Relaxed structures: Fm-3m Li2Te(111) on F-43m AlP(110)

7 cells of Li2Te(111) on 6 of AlP(110), with [1-21] along [1-10]; the film is strained by +2.1% and −2.7% in the plane and +0.2% along its normal. The learned potential PET-MAD placed the film on the substrate, for up to three pairs of terminations. DFT then relaxed up to 6 Å on each side of the interface, with the rest of the substrate held and the rest of the film rigid, and the same atoms of each slab alone.

The interface (60 Al, 70 Li, 60 P and 35 Te atoms), relaxed in r2SCAN+rVV10:
225
Lattice="-7.7267 0 0 -3.8633 -16.3908 0 0 0 50.4" pbc="T T F"
P -7.732 -15.168 7.053
P -3.868 -15.168 7.053
P -7.732 -9.705 7.053
P -3.868 -9.705 7.053
P -7.732 -4.241 7.053
P -3.868 -4.241 7.053
Al -9.663 -14.065 7.661
Al -5.799 -14.065 7.661
Al -9.663 -8.601 7.661
Al -5.799 -8.601 7.661
Al -5.799 -3.137 7.661
Al -1.936 -3.137 7.661
Al -7.728 -16.388 9.075
Al -3.864 -16.388 9.075
Al -7.728 -10.924 9.075
Al -3.864 -10.924 9.075
Al -7.728 -5.461 9.075
Al -3.864 -5.461 9.075
P -9.66 -12.292 9.17
P -5.797 -12.292 9.17
P -5.797 -6.829 9.17
P -1.934 -6.829 9.17
P -5.797 -1.365 9.17
P -1.934 -1.365 9.17
P -7.727 -15.049 11.068
P -3.863 -15.049 11.068
Al -9.657 -13.674 11.107
Al -5.794 -13.674 11.107
P -7.727 -9.585 11.068
P -3.863 -9.585 11.068
Al -9.657 -8.21 11.107
Al -5.794 -8.21 11.107
P -7.727 -4.122 11.068
P -3.863 -4.122 11.068
Al -5.794 -2.747 11.107
Al -1.93 -2.747 11.107
P -9.658 -12.293 13.015
P -5.795 -12.293 13.015
Al -7.727 -10.927 13.015
Al -3.863 -10.927 13.015
P -5.795 -6.83 13.015
P -1.932 -6.83 13.015
Al -7.727 -5.464 13.015
Al -3.863 -5.464 13.015
P -5.795 -1.366 13.015
P -1.932 -1.366 13.015
Al -3.863 0 13.015
Al 0 0 13.015
P -7.727 -15.025 14.947
P -3.863 -15.025 14.947
Al -9.658 -13.659 14.947
Al -5.795 -13.659 14.947
P -7.727 -9.561 14.947
P -3.863 -9.561 14.947
Al -5.795 -8.195 14.947
Al -1.932 -8.195 14.947
P -7.727 -4.098 14.947
P -3.863 -4.098 14.947
Al -5.795 -2.732 14.947
Al -1.932 -2.732 14.947
P -9.658 -12.293 16.878
P -5.795 -12.293 16.878
Al -7.727 -10.927 16.878
Al -3.863 -10.927 16.878
P -5.795 -6.83 16.878
P -1.932 -6.83 16.878
Al -7.727 -5.464 16.878
Al -3.863 -5.464 16.878
P -5.795 -1.366 16.878
P -1.932 -1.366 16.878
Al -3.863 0 16.878
Al 0 0 16.878
P -7.727 -15.025 18.81
P -3.863 -15.025 18.81
Al -9.658 -13.659 18.81
Al -5.795 -13.659 18.81
P -7.727 -9.561 18.81
P -3.863 -9.561 18.81
Al -5.795 -8.195 18.81
Al -1.932 -8.195 18.81
P -7.727 -4.098 18.81
P -3.863 -4.098 18.81
Al -5.795 -2.732 18.81
Al -1.932 -2.732 18.81
P -9.664 -12.297 20.741
P -5.793 -12.301 20.732
Al -3.869 -10.927 20.746
P -5.798 -6.842 20.742
P -1.929 -6.843 20.738
Al -3.867 -5.484 20.703
P -5.81 -1.371 20.743
P -1.921 -1.376 20.728
Al -3.864 -0.024 20.707
Al -3.868 -16.368 20.778
Al -7.722 -10.93 20.761
Al -7.724 -5.46 20.764
P -7.729 -15.006 22.611
P -3.877 -4.069 22.61
Al -9.667 -13.663 22.685
Al -5.806 -13.631 22.693
P -7.705 -9.565 22.716
P -3.879 -9.563 22.717
Al -9.638 -8.231 22.666
Al -5.807 -8.166 22.71
P -7.709 -4.115 22.74
Al -5.816 -2.704 22.706
Al -1.907 -2.748 22.657
P -3.88 -15.025 22.762
Al -3.861 -5.832 24.095
Al -3.896 -0.334 24.148
Al -3.875 -11.309 24.318
P -9.625 -12.409 24.633
Al -7.757 -11.008 24.597
P -1.934 -6.932 24.591
Al -7.743 -5.614 24.588
P -1.975 -1.489 24.604
Al -7.752 -0.221 24.562
P -5.865 -12.402 24.673
P -5.783 -6.927 24.731
P -5.798 -1.493 24.711
Li -5.292 -8.916 26.457
Li -5.424 -13.885 26.659
Li -1.627 -2.491 26.78
Li -9.352 -7.429 26.897
Li -9.322 -12.213 27.007
Li -5.2 -4.972 26.976
Li -5.28 -0.395 26.968
Te -7.868 -9.754 27.206
Te -7.911 -4.87 27.33
Te -4.084 -16.382 27.474
Te -7.915 -14.413 27.74
Te -4.083 -11.713 27.82
Te -4.03 -2.653 27.946
Te -3.993 -7.186 28.079
Li -6.67 -2.528 28.535
Li -10.55 -14.175 28.648
Li -6.667 -11.979 28.613
Li -6.649 -7.263 28.583
Li -2.8 -9.565 28.706
Li -2.741 -4.887 28.744
Li -2.788 -0.248 28.676
Li -7.907 -14.324 30.494
Li -7.887 -9.649 30.544
Li -0.173 -0.165 30.499
Li -4.047 -11.884 30.551
Li -7.89 -4.902 30.561
Li -4.035 -2.584 30.62
Li -4.03 -7.249 30.72
Te -6.692 -7.263 31.409
Te -6.683 -2.56 31.401
Te -10.514 -14.269 31.467
Te -6.661 -11.933 31.453
Te -2.736 -9.592 31.51
Te -2.738 -4.908 31.532
Te -2.755 -0.231 31.489
Li -5.385 -14.276 32.42
Li -9.249 -11.934 32.42
Li -5.385 -9.592 32.42
Li -9.249 -7.251 32.42
Li -5.385 -4.909 32.42
Li -1.522 -2.568 32.42
Li -5.385 -0.226 32.42
Li -10.492 -14.275 34.287
Li -6.628 -11.933 34.287
Li -2.765 -9.592 34.287
Li -6.628 -7.25 34.287
Li -2.765 -4.909 34.287
Li -6.628 -2.567 34.287
Li -2.765 -0.225 34.287
Te -5.362 -14.276 35.23
Te -9.226 -11.934 35.23
Te -5.362 -9.593 35.23
Te -9.226 -7.251 35.23
Te -5.362 -4.91 35.23
Te -1.499 -2.568 35.23
Te -5.362 -0.227 35.23
Li -7.961 -14.276 36.173
Li -4.098 -11.934 36.173
Li -7.961 -9.592 36.173
Li -4.098 -7.251 36.173
Li -7.961 -4.909 36.173
Li -4.098 -2.568 36.173
Li -0.234 -0.226 36.173
Li -5.341 -14.275 38.04
Li -9.204 -11.933 38.04
Li -5.341 -9.592 38.04
Li -9.204 -7.25 38.04
Li -5.34 -4.909 38.04
Li -1.477 -2.567 38.04
Li -5.341 -0.225 38.04
Te -7.938 -14.276 38.983
Te -4.074 -11.934 38.983
Te -7.938 -9.593 38.983
Te -4.074 -7.251 38.983
Te -7.938 -4.91 38.983
Te -4.074 -2.568 38.983
Te -0.211 -0.227 38.983
Li -10.545 -14.277 39.926
Li -6.682 -11.936 39.926
Li -2.819 -9.594 39.926
Li -6.682 -7.253 39.926
Li -2.819 -4.911 39.926
Li -6.682 -2.57 39.926
Li -2.819 -0.228 39.926
Li -7.931 -14.273 41.764
Li -4.067 -11.931 41.764
Li -7.931 -9.59 41.764
Li -4.067 -7.248 41.764
Li -7.931 -4.907 41.764
Li -4.067 -2.565 41.764
Li -0.204 -0.224 41.764
Te -10.525 -14.279 42.739
Te -6.662 -11.938 42.739
Te -2.798 -9.596 42.739
Te -6.662 -7.255 42.739
Te -2.798 -4.913 42.739
Te -6.662 -2.571 42.739
Te -2.798 -0.23 42.739
Li -5.402 -14.278 43.414
Li -9.265 -11.937 43.414
Li -5.402 -9.595 43.414
Li -9.265 -7.254 43.414
Li -5.402 -4.912 43.414
Li -1.538 -2.571 43.414
Li -5.402 -0.229 43.414

The strained slab of Fm-3m Li2Te(111) alone (70 Li and 35 Te atoms), relaxed in r2SCAN+rVV10:
105
Lattice="-7.7267 0 0 -3.8633 -16.3908 0 0 0 30.24" pbc="T T F"
Li -5.306 -14.275 6.955
Li -9.166 -11.933 6.96
Li -5.304 -9.595 6.958
Li -9.168 -7.25 6.957
Li -5.303 -4.91 6.961
Li -1.44 -2.567 6.954
Li -5.303 -0.225 6.962
Te -7.909 -14.277 7.629
Te -4.046 -11.936 7.628
Te -7.908 -9.594 7.628
Te -4.044 -7.253 7.627
Te -7.908 -4.91 7.626
Te -4.044 -2.569 7.627
Te -0.182 -0.227 7.626
Li -10.504 -14.28 8.599
Li -6.636 -11.94 8.606
Li -2.772 -9.593 8.604
Li -6.635 -7.259 8.601
Li -2.769 -4.913 8.604
Li -6.637 -2.573 8.602
Li -2.771 -0.233 8.603
Li -7.905 -14.277 10.433
Li -4.037 -11.936 10.428
Li -7.901 -9.594 10.434
Li -4.035 -7.248 10.435
Li -7.895 -4.908 10.434
Li -4.036 -2.568 10.431
Li -0.175 -0.228 10.432
Te -10.505 -14.28 11.385
Te -6.64 -11.938 11.386
Te -2.777 -9.597 11.386
Te -6.64 -7.255 11.385
Te -2.776 -4.913 11.384
Te -6.64 -2.572 11.385
Te -2.777 -0.231 11.385
Li -5.386 -14.281 12.292
Li -9.249 -11.939 12.292
Li -5.386 -9.598 12.292
Li -9.249 -7.256 12.292
Li -5.386 -4.915 12.292
Li -1.522 -2.573 12.292
Li -5.386 -0.232 12.292
Li -10.492 -14.28 14.159
Li -6.628 -11.938 14.159
Li -2.765 -9.597 14.159
Li -6.628 -7.255 14.159
Li -2.765 -4.914 14.159
Li -6.628 -2.572 14.159
Li -2.765 -0.231 14.159
Te -5.362 -14.281 15.102
Te -9.226 -11.94 15.102
Te -5.362 -9.598 15.102
Te -9.226 -7.256 15.102
Te -5.362 -4.915 15.102
Te -1.499 -2.573 15.102
Te -5.362 -0.232 15.102
Li -7.961 -14.281 16.045
Li -4.098 -11.939 16.045
Li -7.961 -9.598 16.045
Li -4.098 -7.256 16.045
Li -7.961 -4.915 16.045
Li -4.098 -2.573 16.045
Li -0.234 -0.232 16.045
Li -5.341 -14.28 17.911
Li -9.204 -11.938 17.911
Li -5.341 -9.597 17.911
Li -9.204 -7.255 17.911
Li -5.341 -4.914 17.911
Li -1.477 -2.572 17.911
Li -5.341 -0.231 17.911
Te -7.938 -14.281 18.855
Te -4.075 -11.94 18.855
Te -7.938 -9.598 18.855
Te -4.075 -7.256 18.855
Te -7.938 -4.915 18.855
Te -4.075 -2.573 18.855
Te -0.211 -0.232 18.855
Li -10.546 -14.283 19.798
Li -6.682 -11.941 19.798
Li -2.819 -9.6 19.798
Li -6.682 -7.258 19.798
Li -2.819 -4.917 19.798
Li -6.682 -2.575 19.798
Li -2.819 -0.234 19.798
Li -7.931 -14.278 21.636
Li -4.067 -11.937 21.636
Li -7.931 -9.595 21.636
Li -4.068 -7.254 21.636
Li -7.931 -4.912 21.636
Li -4.068 -2.571 21.636
Li -0.204 -0.229 21.636
Te -10.525 -14.284 22.61
Te -6.662 -11.943 22.61
Te -2.798 -9.601 22.61
Te -6.662 -7.26 22.61
Te -2.798 -4.918 22.61
Te -6.662 -2.577 22.61
Te -2.798 -0.235 22.61
Li -5.402 -14.284 23.286
Li -9.265 -11.942 23.286
Li -5.402 -9.6 23.286
Li -9.265 -7.259 23.286
Li -5.402 -4.917 23.286
Li -1.539 -2.576 23.286
Li -5.402 -0.234 23.286
